Relaxed structures from a DFT study of the ⟨100⟩ edge dislocation in V (Im-3m)

They can include metastable forms and reference structures, such as a clean host or a free molecule. Learned potentials proposed many of the starting structures, and made any amorphous part.

A clean dipole's atoms and cell (V294), relaxed in PBEsol:
294
Lattice="31.1225 0 0 0.0658 29.3122 2.093 0 0 4.186" pbc="T T T"
V 1.22 0.106 0.029
V 13.642 0.108 0.029
V 4.336 0.282 0.029
V 10.528 0.284 0.029
V 7.433 0.366 0.029
V 15.211 0.009 2.122
V 30.772 0.007 2.122
V 2.784 0.201 2.122
V 12.08 0.203 2.121
V 5.885 0.34 2.122
V 8.981 0.342 2.122
V 22.997 1.681 2.122
V 19.888 1.76 2.122
V 26.106 1.76 2.121
V 16.774 1.928 2.123
V 29.221 1.925 2.122
V 1.236 2.117 2.123
V 13.638 2.121 2.122
V 4.376 2.311 2.122
V 10.501 2.315 2.122
V 7.439 2.421 2.122
V 21.468 3.727 2.122
V 24.54 3.728 2.121
V 18.393 3.857 2.122
V 27.614 3.855 2.121
V 15.305 4.031 2.122
V 30.702 4.027 2.122
V 2.721 4.224 2.123
V 12.162 4.23 2.122
V 5.912 4.457 2.122
V 8.975 4.462 2.122
V 20.001 5.828 2.122
V 23.01 5.759 2.121
V 26.018 5.827 2.121
V 16.995 5.979 2.122
V 29.025 5.977 2.122
V 0.912 6.122 2.123
V 13.984 6.125 2.122
V 3.968 6.265 2.122
V 10.925 6.269 2.123
V 7.442 6.578 2.123
V 21.54 7.854 2.121
V 24.489 7.854 2.12
V 18.602 7.98 2.121
V 27.426 7.979 2.121
V 15.684 8.132 2.122
V 30.345 8.131 2.122
V 2.112 8.269 2.123
V 12.796 8.271 2.123
V 4.906 8.455 2.123
V 10.007 8.464 2.124
V 7.458 8.993 2.124
V 23.018 9.936 2.12
V 20.128 10.02 2.121
V 25.908 10.021 2.12
V 17.269 10.196 2.122
V 28.768 10.195 2.122
V 0.467 10.361 2.122
V 14.449 10.363 2.123
V 3.243 10.545 2.123
V 11.674 10.55 2.124
V 6.004 10.891 2.122
V 8.911 10.898 2.125
V 21.594 12.088 2.12
V 24.45 12.089 2.12
V 18.757 12.268 2.12
V 27.286 12.268 2.121
V 15.943 12.457 2.122
V 30.1 12.455 2.122
V 1.786 12.623 2.123
V 13.135 12.626 2.123
V 4.601 12.858 2.122
V 10.32 12.864 2.124
V 7.46 13.034 2.123
V 23.024 14.185 2.12
V 20.183 14.321 2.12
V 25.867 14.323 2.121
V 17.359 14.537 2.12
V 28.69 14.537 2.123
V 0.388 14.701 2.123
V 14.539 14.704 2.123
V 3.207 14.894 2.123
V 11.72 14.899 2.123
V 6.042 15.1 2.123
V 8.884 15.103 2.124
V 21.594 16.342 2.119
V 24.462 16.345 2.121
V 18.758 16.6 2.119
V 27.297 16.602 2.122
V 15.948 16.789 2.121
V 30.107 16.787 2.123
V 1.792 16.961 2.123
V 13.141 16.964 2.123
V 4.617 17.161 2.124
V 10.317 17.165 2.123
V 7.466 17.266 2.123
V 23.032 18.388 2.119
V 20.194 18.611 2.119
V 25.865 18.618 2.121
V 17.432 18.883 2.121
V 28.627 18.882 2.122
V 0.304 19.046 2.124
V 14.635 19.048 2.121
V 3.145 19.22 2.124
V 11.794 19.223 2.123
V 6.022 19.369 2.124
V 8.917 19.371 2.122
V 21.772 20.616 2.119
V 24.288 20.634 2.12
V 19.112 20.963 2.12
V 26.955 20.964 2.122
V 16.257 21.131 2.122
V 29.813 21.129 2.122
V 1.601 21.268 2.123
V 13.346 21.27 2.122
V 4.529 21.42 2.124
V 10.419 21.423 2.122
V 7.474 21.494 2.123
V 21.193 22.942 2.121
V 24.898 22.951 2.122
V 18.027 23.135 2.121
V 28.054 23.134 2.122
V 14.995 23.276 2.121
V 31.085 23.274 2.123
V 2.966 23.427 2.123
V 11.991 23.429 2.122
V 5.974 23.55 2.123
V 8.983 23.551 2.122
V 23.045 24.839 2.122
V 19.925 24.985 2.121
V 26.168 24.989 2.122
V 16.745 25.203 2.121
V 29.347 25.204 2.122
V 1.333 25.388 2.123
V 13.635 25.389 2.121
V 4.412 25.545 2.123
V 10.557 25.547 2.122
V 7.484 25.621 2.122
V 21.529 26.938 2.122
V 24.569 26.94 2.122
V 18.423 27.11 2.122
V 27.679 27.11 2.122
V 15.281 27.307 2.121
V 30.823 27.307 2.122
V 2.827 27.489 2.123
V 12.156 27.49 2.121
V 5.937 27.626 2.123
V 9.046 27.628 2.122
V 19.96 29.045 2.122
V 23.055 28.962 2.122
V 26.152 29.045 2.122
V 16.846 29.222 2.122
V 29.268 29.22 2.122
V 21.443 1.701 4.215
V 24.551 1.701 4.214
V 18.333 1.839 4.216
V 27.662 1.838 4.215
V 15.207 2.022 4.215
V 30.788 2.019 4.215
V 2.809 2.216 4.215
V 12.065 2.22 4.215
V 5.919 2.388 4.215
V 8.959 2.391 4.215
V 23.004 3.707 4.214
V 19.931 3.782 4.215
V 26.077 3.782 4.214
V 16.853 3.941 4.215
V 29.155 3.938 4.215
V 1.141 4.123 4.216
V 13.743 4.127 4.215
V 4.32 4.337 4.215
V 10.563 4.344 4.215
V 7.444 4.489 4.215
V 21.505 5.778 4.214
V 24.515 5.778 4.214
V 18.498 5.9 4.215
V 27.522 5.899 4.214
V 15.493 6.054 4.215
V 30.526 6.052 4.215
V 2.434 6.192 4.216
V 12.462 6.195 4.215
V 5.589 6.376 4.215
V 9.294 6.387 4.216
V 23.014 7.834 4.214
V 20.069 7.907 4.214
V 25.96 7.907 4.214
V 17.142 8.059 4.215
V 28.887 8.058 4.214
V 0.676 8.197 4.216
V 14.231 8.198 4.215
V 3.533 8.362 4.216
V 11.377 8.367 4.216
V 6.2 8.692 4.216
V 8.717 8.714 4.217
V 21.571 9.958 4.214
V 24.466 9.959 4.213
V 18.694 10.106 4.214
V 27.343 10.107 4.214
V 15.854 10.282 4.215
V 30.184 10.28 4.215
V 1.861 10.444 4.216
V 13.056 10.447 4.216
V 4.623 10.708 4.215
V 10.294 10.719 4.218
V 7.456 10.94 4.216
V 23.022 12.062 4.213
V 20.172 12.164 4.213
V 25.872 12.166 4.214
V 17.347 12.366 4.214
V 28.696 12.365 4.215
V 0.381 12.539 4.216
V 14.54 12.541 4.216
V 3.191 12.725 4.216
V 11.73 12.73 4.217
V 6.027 12.982 4.215
V 8.894 12.987 4.217
V 21.604 14.225 4.212
V 24.446 14.228 4.213
V 18.768 14.431 4.213
V 27.282 14.432 4.215
V 15.949 14.626 4.214
V 30.1 14.625 4.216
V 1.798 14.789 4.216
V 13.129 14.792 4.216
V 4.622 15.003 4.216
V 10.305 15.009 4.217
V 7.464 15.143 4.216
V 23.028 16.294 4.213
V 20.168 16.465 4.212
V 25.887 16.469 4.215
V 17.353 16.704 4.213
V 28.702 16.703 4.215
V 0.388 16.871 4.216
V 14.545 16.873 4.214
V 3.202 17.058 4.216
V 11.731 17.062 4.216
V 6.038 17.238 4.216
V 8.894 17.241 4.216
V 21.577 18.431 4.211
V 24.484 18.437 4.214
V 18.814 18.779 4.213
V 27.245 18.782 4.215
V 16.039 18.967 4.214
V 30.021 18.965 4.216
V 1.72 19.131 4.217
V 13.219 19.134 4.215
V 4.58 19.306 4.217
V 10.36 19.309 4.216
V 7.47 19.392 4.216
V 23.03 20.335 4.212
V 20.481 20.865 4.212
V 25.582 20.872 4.214
V 17.693 21.058 4.214
V 28.376 21.058 4.215
V 0.143 21.195 4.216
V 14.804 21.198 4.214
V 3.062 21.347 4.217
V 11.886 21.35 4.215
V 6 21.474 4.216
V 8.948 21.475 4.215
V 23.045 22.75 4.215
V 19.563 23.06 4.214
V 26.52 23.061 4.215
V 16.504 23.205 4.214
V 29.576 23.204 4.215
V 1.463 23.349 4.216
V 13.493 23.351 4.214
V 4.47 23.5 4.216
V 10.487 23.501 4.215
V 7.478 23.569 4.216
V 21.513 24.867 4.215
V 24.576 24.87 4.215
V 18.326 25.1 4.214
V 27.767 25.102 4.215
V 15.183 25.299 4.214
V 30.908 25.299 4.215
V 2.874 25.471 4.216
V 12.095 25.473 4.214
V 5.948 25.6 4.216
V 9.02 25.601 4.215
V 23.049 26.906 4.215
V 19.987 27.014 4.215
V 26.112 27.015 4.215
V 16.85 27.209 4.214
V 29.253 27.209 4.215
V 1.267 27.401 4.216
V 13.715 27.402 4.214
V 4.382 27.567 4.216
V 7.491 27.647 4.215
V 10.6 27.569 4.214
V 21.508 28.987 4.215
V 24.603 28.987 4.215
V 18.408 29.126 4.215
V 27.705 29.126 4.215

A clean dipole's atoms and cell (V294), relaxed in PBEsol:
294
Lattice="31.1161 0 0 0.0752 29.3165 2.093 0 0 4.186" pbc="T T T"
V 2.309 0.133 2.095
V 14.729 0.055 2.093
V 11.613 0.248 2.094
V 5.421 0.289 2.095
V 8.517 0.351 2.095
V 22.509 1.68 2.093
V 25.617 1.739 2.092
V 19.397 1.781 2.093
V 28.723 1.886 2.094
V 16.273 1.968 2.094
V 0.737 2.053 2.094
V 3.883 2.232 2.095
V 13.136 2.177 2.094
V 6.989 2.386 2.095
V 10.028 2.365 2.095
V 20.988 3.735 2.092
V 24.061 3.718 2.092
V 27.131 3.83 2.093
V 17.907 3.881 2.093
V 30.207 3.981 2.094
V 2.202 4.147 2.095
V 14.797 4.078 2.094
V 5.384 4.348 2.095
V 11.623 4.307 2.095
V 8.503 4.476 2.095
V 19.541 5.84 2.092
V 22.551 5.757 2.092
V 25.56 5.812 2.092
V 16.534 6 2.093
V 28.564 5.951 2.093
V 0.45 6.084 2.094
V 3.483 6.205 2.095
V 13.505 6.157 2.094
V 6.656 6.387 2.095
V 10.355 6.352 2.095
V 24.054 7.845 2.091
V 21.106 7.858 2.091
V 18.173 7.996 2.092
V 26.994 7.96 2.092
V 29.917 8.102 2.093
V 1.711 8.219 2.095
V 15.262 8.153 2.093
V 12.405 8.333 2.096
V 4.566 8.372 2.096
V 7.224 8.716 2.098
V 9.739 8.669 2.099
V 22.605 9.934 2.091
V 19.72 10.036 2.091
V 25.497 10.004 2.091
V 16.876 10.224 2.092
V 28.366 10.165 2.092
V 0.088 10.314 2.093
V 14.078 10.409 2.095
V 2.886 10.459 2.096
V 5.647 10.722 2.097
V 11.317 10.683 2.098
V 8.488 10.93 2.098
V 21.198 12.098 2.091
V 24.052 12.078 2.091
V 26.893 12.241 2.092
V 18.367 12.296 2.091
V 29.712 12.414 2.093
V 15.558 12.495 2.094
V 1.402 12.562 2.095
V 4.21 12.738 2.096
V 12.748 12.695 2.096
V 7.046 12.983 2.097
V 9.914 12.965 2.099
V 22.63 14.184 2.091
V 19.787 14.342 2.09
V 25.471 14.301 2.092
V 28.293 14.506 2.093
V 16.962 14.567 2.091
V 31.11 14.658 2.095
V 2.811 14.809 2.096
V 14.141 14.753 2.095
V 5.633 15.012 2.097
V 11.317 14.979 2.097
V 8.474 15.133 2.098
V 24.057 16.331 2.092
V 21.189 16.355 2.089
V 18.356 16.626 2.09
V 26.894 16.575 2.093
V 15.546 16.825 2.092
V 29.703 16.753 2.094
V 1.393 16.901 2.096
V 12.737 17.025 2.095
V 4.211 17.073 2.097
V 7.051 17.237 2.097
V 9.906 17.221 2.097
V 22.613 18.387 2.09
V 19.788 18.641 2.089
V 25.458 18.588 2.092
V 17.027 18.911 2.091
V 28.219 18.856 2.093
V 31.016 19.002 2.095
V 2.738 19.15 2.097
V 14.228 19.096 2.093
V 5.606 19.311 2.098
V 11.383 19.283 2.096
V 8.498 19.383 2.097
V 23.885 20.588 2.091
V 21.37 20.659 2.09
V 26.539 20.942 2.092
V 18.7 20.988 2.091
V 29.391 21.097 2.094
V 1.185 21.213 2.096
V 15.841 21.166 2.093
V 12.93 21.324 2.094
V 4.109 21.355 2.097
V 7.048 21.471 2.097
V 9.996 21.46 2.096
V 24.437 22.923 2.093
V 20.741 22.971 2.091
V 27.617 23.11 2.093
V 17.596 23.162 2.092
V 30.651 23.232 2.095
V 14.567 23.319 2.093
V 2.537 23.364 2.096
V 5.542 23.503 2.097
V 11.56 23.479 2.095
V 8.55 23.56 2.096
V 22.598 24.841 2.093
V 19.476 25.014 2.092
V 25.715 24.966 2.093
V 16.302 25.241 2.093
V 28.897 25.168 2.094
V 0.893 25.334 2.095
V 13.193 25.439 2.094
V 3.969 25.485 2.096
V 7.04 25.598 2.096
V 10.113 25.584 2.095
V 24.112 26.93 2.093
V 21.073 26.954 2.093
V 17.964 27.143 2.093
V 27.217 27.083 2.094
V 30.363 27.262 2.094
V 2.377 27.429 2.095
V 14.827 27.352 2.093
V 11.703 27.539 2.094
V 5.484 27.576 2.096
V 8.591 27.637 2.095
V 22.584 28.966 2.093
V 25.679 29.027 2.093
V 19.487 29.071 2.093
V 28.791 29.182 2.094
V 16.372 29.265 2.093
V 0.74 0.044 4.187
V 3.871 0.218 4.188
V 13.166 0.158 4.187
V 6.969 0.337 4.188
V 10.064 0.316 4.187
V 20.954 1.711 4.186
V 24.064 1.69 4.186
V 27.169 1.808 4.186
V 17.837 1.869 4.187
V 30.284 1.967 4.187
V 2.309 2.142 4.188
V 14.707 2.072 4.187
V 5.448 2.319 4.188
V 11.571 2.28 4.187
V 8.508 2.407 4.188
V 22.525 3.706 4.185
V 19.449 3.798 4.186
V 25.596 3.764 4.185
V 28.667 3.905 4.186
V 16.359 3.975 4.186
V 0.638 4.061 4.187
V 3.784 4.241 4.188
V 13.22 4.188 4.187
V 10.034 4.434 4.188
V 6.972 4.457 4.188
V 21.046 5.783 4.185
V 24.056 5.768 4.185
V 18.037 5.918 4.186
V 27.062 5.878 4.185
V 30.065 6.02 4.186
V 1.96 6.143 4.188
V 15.026 6.079 4.186
V 11.972 6.237 4.188
V 5.022 6.272 4.188
V 8.504 6.564 4.188
V 22.579 7.832 4.184
V 19.636 7.917 4.185
V 25.526 7.892 4.185
V 28.457 8.034 4.185
V 16.714 8.078 4.186
V 0.259 8.163 4.187
V 13.825 8.232 4.187
V 3.147 8.283 4.189
V 11.032 8.431 4.19
V 5.934 8.467 4.19
V 8.483 8.981 4.192
V 24.052 9.948 4.184
V 21.159 9.965 4.184
V 18.292 10.129 4.185
V 26.935 10.082 4.185
V 29.789 10.243 4.186
V 15.471 10.317 4.186
V 1.494 10.383 4.188
V 12.696 10.516 4.19
V 4.268 10.557 4.189
V 7.031 10.895 4.19
V 9.937 10.872 4.192
V 22.624 12.061 4.184
V 25.476 12.145 4.184
V 19.779 12.185 4.184
V 28.305 12.331 4.186
V 16.96 12.398 4.185
V 31.115 12.49 4.187
V 2.806 12.639 4.189
V 14.153 12.588 4.188
V 11.339 12.834 4.191
V 5.62 12.866 4.189
V 8.48 13.024 4.191
V 21.209 14.238 4.183
V 24.05 14.214 4.184
V 26.885 14.406 4.185
V 18.371 14.457 4.183
V 29.701 14.588 4.187
V 1.403 14.728 4.188
V 15.552 14.66 4.186
V 4.219 14.908 4.19
V 12.733 14.864 4.189
V 7.053 15.1 4.19
V 9.895 15.082 4.191
V 22.624 16.293 4.183
V 25.483 16.445 4.186
V 19.765 16.488 4.182
V 16.951 16.732 4.184
V 28.299 16.676 4.186
V 31.105 16.826 4.188
V 14.144 16.922 4.186
V 2.799 16.984 4.19
V 11.325 17.136 4.189
V 5.628 17.169 4.19
V 8.479 17.256 4.19
V 21.167 18.449 4.182
V 24.072 18.417 4.185
V 18.409 18.806 4.183
V 26.837 18.755 4.185
V 29.611 18.932 4.187
V 15.633 19.002 4.185
V 1.315 19.072 4.189
V 4.169 19.232 4.19
V 12.811 19.191 4.188
V 7.05 19.367 4.19
V 9.944 19.354 4.189
V 22.625 20.337 4.183
V 25.173 20.843 4.185
V 20.074 20.891 4.183
V 27.956 21.032 4.186
V 17.278 21.087 4.185
V 14.388 21.241 4.186
V 30.843 21.153 4.188
V 2.645 21.281 4.19
V 5.577 21.423 4.19
V 11.466 21.402 4.188
V 8.523 21.485 4.189
V 22.592 22.754 4.185
V 26.076 23.042 4.186
V 19.128 23.083 4.185
V 16.075 23.24 4.186
V 29.14 23.173 4.187
V 1.036 23.295 4.189
V 4.039 23.437 4.19
V 13.064 23.402 4.187
V 7.045 23.547 4.189
V 10.055 23.535 4.188
V 21.067 24.886 4.185
V 24.129 24.858 4.186
V 17.88 25.132 4.185
V 27.315 25.074 4.187
V 14.741 25.344 4.186
V 30.461 25.255 4.188
V 2.433 25.41 4.189
V 11.652 25.521 4.187
V 5.505 25.551 4.189
V 8.576 25.611 4.188
V 22.593 26.91 4.186
V 19.529 27.04 4.186
V 25.653 26.996 4.186
V 16.393 27.248 4.186
V 28.791 27.173 4.187
V 0.816 27.348 4.188
V 3.931 27.507 4.188
V 13.263 27.451 4.186
V 7.036 27.626 4.189
V 10.146 27.608 4.188
V 21.036 29.003 4.186
V 24.131 28.979 4.186
V 27.23 29.097 4.186
V 17.934 29.162 4.186
V 30.36 29.272 4.187
